Relaxed structures: Fd-3m ZnRh2O4(110) on Fd-3m C(110)

1 cell of ZnRh2O4(110) on 6 of C(110), with [1-10] along [1-1-1]; the film is strained by +2.5% and +2.5% in the plane and −2.2% along its normal. The learned potential PET-MAD placed the film on the substrate, for up to three pairs of terminations. DFT then relaxed up to 6 Å on each side of the interface, with the rest of the substrate held and the rest of the film rigid, and the same atoms of each slab alone.

The interface (132 C, 12 H, 64 O, 32 Rh and 16 Zn atoms), relaxed in r2SCAN+rVV10:
256
Lattice="5.0329 3.5588 0 -5.0329 7.1176 0 0 0 51.2" pbc="T T F"
H -0.001 1.197 6.625
H -1.259 3.25 6.625
H 1.258 3.25 6.625
H 3.774 3.25 6.625
H -2.518 4.755 6.625
H -0.001 4.755 6.625
H 2.515 4.755 6.625
H -3.775 6.809 6.625
H -1.259 6.809 6.625
H 1.258 6.809 6.625
H -2.518 8.314 6.625
H -0.001 8.314 6.625
C 0 1.797 7.536
C 2.516 1.797 7.536
C -1.258 2.65 7.536
C 1.258 2.65 7.536
C -2.517 5.356 7.536
C 0 5.356 7.536
C 2.516 5.356 7.536
C -3.775 6.209 7.536
C -1.258 6.209 7.536
C 1.258 6.209 7.536
C 0 8.915 7.536
C -1.258 9.768 7.536
C 0 0.886 8.765
C -1.259 3.561 8.764
C 1.258 3.561 8.764
C 3.774 3.561 8.764
C -2.517 4.444 8.765
C 0 4.444 8.765
C 2.516 4.444 8.765
C -3.775 7.12 8.764
C -1.259 7.12 8.764
C 1.258 7.12 8.764
C -2.517 8.003 8.765
C 0 8.003 8.765
C 0 1.778 10.021
C -1.259 2.669 10.02
C 1.258 2.669 10.02
C 3.774 2.669 10.02
C -2.516 5.337 10.021
C 0 5.337 10.021
C 2.517 5.337 10.021
C -3.775 6.227 10.02
C -1.259 6.228 10.02
C 1.258 6.228 10.02
C -2.516 8.896 10.021
C 0 8.896 10.021
C 0 0.89 11.275
C -1.258 3.559 11.275
C 1.258 3.559 11.275
C 3.775 3.559 11.275
C -2.517 4.449 11.275
C 0 4.449 11.275
C 2.517 4.448 11.275
C -3.775 7.118 11.275
C -1.258 7.118 11.275
C 1.258 7.118 11.275
C -2.517 8.007 11.275
C 0 8.007 11.275
C 0 1.779 12.533
C 2.516 1.779 12.533
C -1.258 2.669 12.533
C 1.258 2.669 12.533
C 3.775 2.669 12.533
C -2.517 5.338 12.533
C 0 5.338 12.533
C 2.517 5.338 12.533
C -3.775 6.228 12.533
C -1.258 6.228 12.533
C 1.258 6.228 12.533
C 0 8.897 12.533
C 0 0.89 13.791
C -1.258 3.559 13.791
C 1.258 3.559 13.791
C 3.775 3.559 13.791
C -2.517 4.449 13.791
C 0 4.449 13.791
C 2.517 4.448 13.791
C -3.775 7.118 13.791
C -1.258 7.118 13.791
C 1.258 7.118 13.791
C -2.517 8.007 13.791
C 0 8.007 13.791
C 0 1.779 15.05
C 2.516 1.779 15.05
C -1.258 2.669 15.05
C 1.258 2.669 15.05
C 3.775 2.669 15.05
C -2.517 5.338 15.05
C 0 5.338 15.05
C 2.517 5.338 15.05
C -3.775 6.228 15.05
C -1.258 6.228 15.05
C 1.258 6.228 15.05
C 0 8.897 15.05
C 0 0.89 16.308
C -1.258 3.559 16.308
C 1.258 3.559 16.308
C 3.775 3.559 16.308
C -2.517 4.449 16.308
C 0 4.449 16.308
C 2.517 4.448 16.308
C -3.775 7.118 16.308
C -1.258 7.118 16.308
C 1.258 7.118 16.308
C -2.517 8.007 16.308
C 0 8.007 16.308
C 0 1.771 17.573
C 2.509 1.793 17.563
C -1.259 2.655 17.556
C 1.254 2.661 17.585
C 3.769 2.672 17.556
C -2.517 5.348 17.568
C 0.003 5.331 17.563
C 2.512 5.325 17.562
C -3.772 6.24 17.58
C -1.264 6.23 17.563
C 1.257 6.216 17.552
C 0.002 8.908 17.561
C -1.264 3.521 18.815
C 3.786 3.567 18.807
C -2.507 4.41 18.828
C -0.003 4.371 18.839
C 2.511 4.419 18.826
C 1.254 7.139 18.832
C -1.258 7.197 18.849
C 0.005 8.018 18.798
C 0.002 0.893 18.85
C 1.256 3.539 18.863
C -3.772 7.157 18.884
C -2.522 8.053 18.875
C -0.017 5.425 19.918
C -1.254 6.14 19.861
C 1.191 6.127 19.903
C 2.505 1.947 20.018
C -2.467 5.434 19.961
C 2.478 5.387 20.043
C -3.726 6.161 20.041
C 0.041 8.881 20.042
C -0.072 1.731 20.145
C -1.28 2.653 20.05
C -1.232 9.783 20.057
C 1.202 2.56 20.323
O 2.544 4.675 21.243
O 0.064 8.106 21.189
Zn -1.214 4.053 21.455
Rh 4.245 3.88 21.587
Rh 1.31 3.607 22.29
Rh -3.913 5.609 22.417
O 2.863 2.396 22.461
O -0.036 5.234 22.642
O 2.272 7.454 22.682
O -4.357 7.468 22.831
Zn -1.982 8.139 23.822
O 0.002 2.916 23.901
Rh 1.154 6.344 23.95
Rh -1.327 4.54 24.019
O 2.275 4.639 24.007
O -2.548 6.173 23.976
O 0.089 8.111 23.983
Zn -0.758 1.114 24.158
O 0.021 5.324 25.328
O 2.326 7.308 25.343
Rh 1.205 3.648 25.404
Rh -3.847 5.448 25.416
O 2.38 1.959 25.528
O 5.022 3.557 25.574
Rh 1.19 0.979 26.888
O 0.09 2.724 26.889
Rh 3.706 2.762 26.888
O 2.428 4.385 26.889
Zn -0.717 6.341 26.889
Zn 3.096 6.297 26.888
O -2.747 6.351 26.888
O -0.049 8.255 26.887
O 2.381 1.964 28.251
O 0 10.675 28.253
Rh 1.189 3.647 28.357
Rh 1.188 8.988 28.36
O 0 5.334 28.463
O 2.378 7.303 28.465
O -0.049 2.917 29.826
Rh -1.327 4.542 29.828
O 2.286 4.572 29.827
Zn 4.316 4.562 29.829
O -2.605 6.164 29.829
Rh 1.19 6.317 29.828
Zn -1.937 8.076 29.828
O 0.09 8.062 29.828
O 0 5.337 31.193
O 2.381 7.302 31.191
Rh 1.188 3.65 31.3
Rh 1.189 8.986 31.297
O 2.378 1.965 31.404
O 0 10.672 31.403
Rh 1.19 0.979 32.768
O 0.09 2.724 32.768
Rh 3.706 2.762 32.767
O 2.428 4.385 32.768
Zn -0.717 6.341 32.769
Zn 3.096 6.297 32.767
O -2.747 6.351 32.767
O -0.049 8.255 32.766
O 2.381 1.964 34.131
O 0 10.675 34.133
Rh 1.189 3.647 34.237
Rh 1.188 8.988 34.239
O 0 5.334 34.343
O 2.378 7.303 34.344
O -0.049 2.917 35.706
Rh -1.327 4.542 35.707
O 2.286 4.572 35.707
Zn 4.316 4.562 35.708
O -2.605 6.164 35.708
Rh 1.19 6.317 35.708
Zn -1.937 8.076 35.707
O 0.09 8.062 35.708
O 0 5.337 37.072
O 2.381 7.302 37.071
Rh 1.188 3.65 37.179
Rh 1.189 8.986 37.176
O 2.378 1.965 37.284
O 0 10.672 37.283
Rh 1.19 0.979 38.647
O 0.09 2.724 38.648
Rh 3.706 2.762 38.647
O 2.428 4.385 38.648
Zn -0.717 6.341 38.648
Zn 3.096 6.297 38.647
O -2.747 6.351 38.647
O -0.049 8.255 38.646
O 2.385 1.961 40.002
O 5.028 3.559 40.014
Rh 1.208 3.659 40.114
Rh 1.166 8.98 40.112
O 0.016 5.327 40.202
O 2.356 7.297 40.228
O -0.003 2.959 41.59
Rh -1.34 4.515 41.564
O 2.331 4.608 41.561
Zn 4.328 4.554 41.641
O -2.662 6.107 41.622
Rh 1.196 6.33 41.586
Zn -1.973 8.091 41.581
O 0.033 8.05 41.56
O 2.324 7.38 42.913
O 0.066 5.257 42.957
Rh 1.099 9.023 43.044
Rh 1.255 3.552 43.052
O 0.008 0.035 43.195
O 2.373 1.879 43.157
Zn -1.308 5.75 44.029
Rh 1.169 0.999 44.424
O 0.398 2.722 44.516
O -2.921 6.281 44.583

The strained slab of Fd-3m ZnRh2O4(110) alone (64 O, 32 Rh and 16 Zn atoms), relaxed in r2SCAN+rVV10:
112
Lattice="5.0329 3.5588 0 -5.0329 7.1176 0 0 0 38.4" pbc="T T F"
O 2.287 4.269 7.435
O -0.054 8.471 7.508
Rh 3.671 2.718 7.58
Zn 2.315 5.969 7.954
O 2.346 2.001 8.794
O 4.878 3.57 8.83
Rh 1.137 3.592 8.938
Rh 1.077 9.102 8.919
O 2.292 7.42 9.031
O 0.004 5.3 9.072
Zn -1.988 8.122 10.338
O -0.142 2.905 10.434
Rh -1.356 4.586 10.393
O 2.196 4.582 10.36
Zn 4.266 4.562 10.399
O -2.592 6.236 10.432
Rh 1.116 6.355 10.408
O 0.088 8.14 10.384
O -0.052 5.355 11.754
O 2.329 7.367 11.769
Rh 1.131 3.672 11.861
Rh -3.872 5.486 11.856
O 2.338 2.005 11.961
O 4.986 3.602 11.971
Rh 1.146 1.022 13.321
O 0.046 2.768 13.321
Rh 3.662 2.806 13.321
O 2.384 4.428 13.321
Zn 3.051 6.341 13.32
O -2.792 6.395 13.32
Zn -0.762 6.385 13.322
O -0.094 8.299 13.319
O 2.337 2.008 14.684
O 4.988 3.601 14.686
Rh 1.145 3.691 14.79
Rh 1.143 9.032 14.792
O -0.045 5.378 14.896
O 2.333 7.347 14.897
O -0.094 2.961 16.259
Rh -1.371 4.585 16.26
O 2.241 4.615 16.26
Zn 4.271 4.605 16.261
O -2.649 6.208 16.261
Rh 1.146 6.36 16.261
Zn -1.982 8.12 16.26
O 0.046 8.106 16.261
O -0.045 5.38 17.625
O 2.337 7.346 17.624
Rh 1.143 3.694 17.732
Rh 1.145 9.029 17.73
O 2.333 2.009 17.837
O 4.988 3.598 17.836
Rh 1.146 1.022 19.2
O 0.046 2.768 19.201
Rh 3.662 2.806 19.2
O 2.384 4.428 19.201
Zn 3.051 6.341 19.2
O -2.792 6.395 19.2
Zn -0.762 6.385 19.201
O -0.094 8.299 19.199
O 2.337 2.008 20.563
O 4.988 3.601 20.565
Rh 1.145 3.691 20.669
Rh 1.143 9.032 20.672
O -0.045 5.378 20.776
O 2.333 7.347 20.776
O -0.094 2.961 22.139
Rh -1.371 4.585 22.14
O 2.241 4.615 22.139
Zn 4.271 4.605 22.141
O -2.649 6.208 22.141
Rh 1.146 6.36 22.14
Zn -1.982 8.12 22.14
O 0.046 8.106 22.14
O -0.045 5.38 23.505
O 2.337 7.346 23.503
Rh 1.143 3.694 23.611
Rh 1.145 9.029 23.609
O 2.333 2.009 23.716
O 4.988 3.598 23.715
Rh 1.146 1.022 25.08
O 0.046 2.768 25.08
Rh 3.662 2.806 25.079
O 2.384 4.428 25.08
Zn 3.051 6.341 25.079
O -2.792 6.395 25.079
Zn -0.762 6.385 25.081
O -0.094 8.299 25.078
O 2.34 2.005 26.434
O 4.983 3.603 26.446
Rh 1.164 3.703 26.547
Rh 1.122 9.024 26.544
O -0.029 5.371 26.635
O 2.312 7.34 26.661
O -0.047 3.003 28.022
Rh -1.384 4.559 27.996
O 2.286 4.652 27.994
Rh 1.152 6.374 28.019
Zn -2.018 8.135 28.014
O -0.012 8.094 27.992
Zn 4.283 4.598 28.074
O -2.707 6.15 28.054
O 2.279 7.424 29.345
O 0.021 5.301 29.39
Rh 1.21 3.596 29.484
Rh 1.054 9.066 29.477
O -0.036 0.079 29.627
O 2.328 1.923 29.59
Zn -1.352 5.794 30.462
Rh 1.124 1.043 30.857
O 0.353 2.765 30.948
O -2.965 6.325 31.015
